Relaxed crystal structures

Ti3O3N2F4 (Amm2), relaxed in r2SCAN:
{"group": "Amm2", "cell": {"a": 3.926, "b": 3.736, "c": 23.023}, "sites": [["Ti", "2a", 0, 0, 0], ["Ti", "2a", 0, 0, 0.225], ["Ti", "2a", 0, 0, 0.8294], ["N", "2a", 0, 0, 0.0898], ["N", "2a", 0, 0, 0.1395], ["O", "2a", 0, 0, 0.3184], ["O", "2a", 0, 0, 0.7466], ["O", "2a", 0, 0, 0.5018], ["F", "2a", 0, 0, 0.9132], ["F", "2b", 0.5, 0, -0.0017], ["F", "2b", 0.5, 0, 0.2251], ["F", "2b", 0.5, 0, 0.8353]]}

Ti2MoZnC2 (P-3m1), relaxed in r2SCAN:
{"group": "P-3m1", "cell": {"a": 3.034, "c": 18.504}, "sites": [["Ti", "1a", 0, 0, 0], ["Ti", "1b", 0, 0, 0.5], ["Ti", "2d", "1/3", "2/3", 0.129], ["Mo", "2d", "1/3", "2/3", 0.368], ["Zn", "2c", 0, 0, 0.2493], ["C", "2d", "1/3", "2/3", 0.9295], ["C", "2d", "1/3", "2/3", 0.5696]]}

Ti4Cu2C2N (P-3m1), relaxed in r2SCAN:
{"group": "P-3m1", "cell": {"a": 3.028, "c": 13.03}, "sites": [["N", "1a", 0, 0, 0], ["Ti", "2d", "1/3", "2/3", 0.0948], ["C", "2d", "1/3", "2/3", 0.8078], ["Ti", "2c", 0, 0, 0.2789], ["Cu", "2d", "1/3", "2/3", 0.434]]}

Ti4Au2C2N (P-3m1), relaxed in r2SCAN:
{"group": "P-3m1", "cell": {"a": 3.05, "c": 13.95}, "sites": [["N", "1a", 0, 0, 0], ["Ti", "2d", "1/3", "2/3", 0.0886], ["C", "2d", "1/3", "2/3", 0.8206], ["Ti", "2c", 0, 0, 0.2594], ["Au", "2d", "1/3", "2/3", 0.4143]]}

TiPdB (Cmcm), relaxed in r2SCAN:
{"group": "Cmcm", "cell": {"a": 3.21, "b": 14.666, "c": 3.033}, "sites": [["Ti", "4c", 0, 0.4132, 0.25], ["Pd", "4c", 0, 0.1905, 0.25], ["B", "4c", 0, 0.0294, 0.25]]}
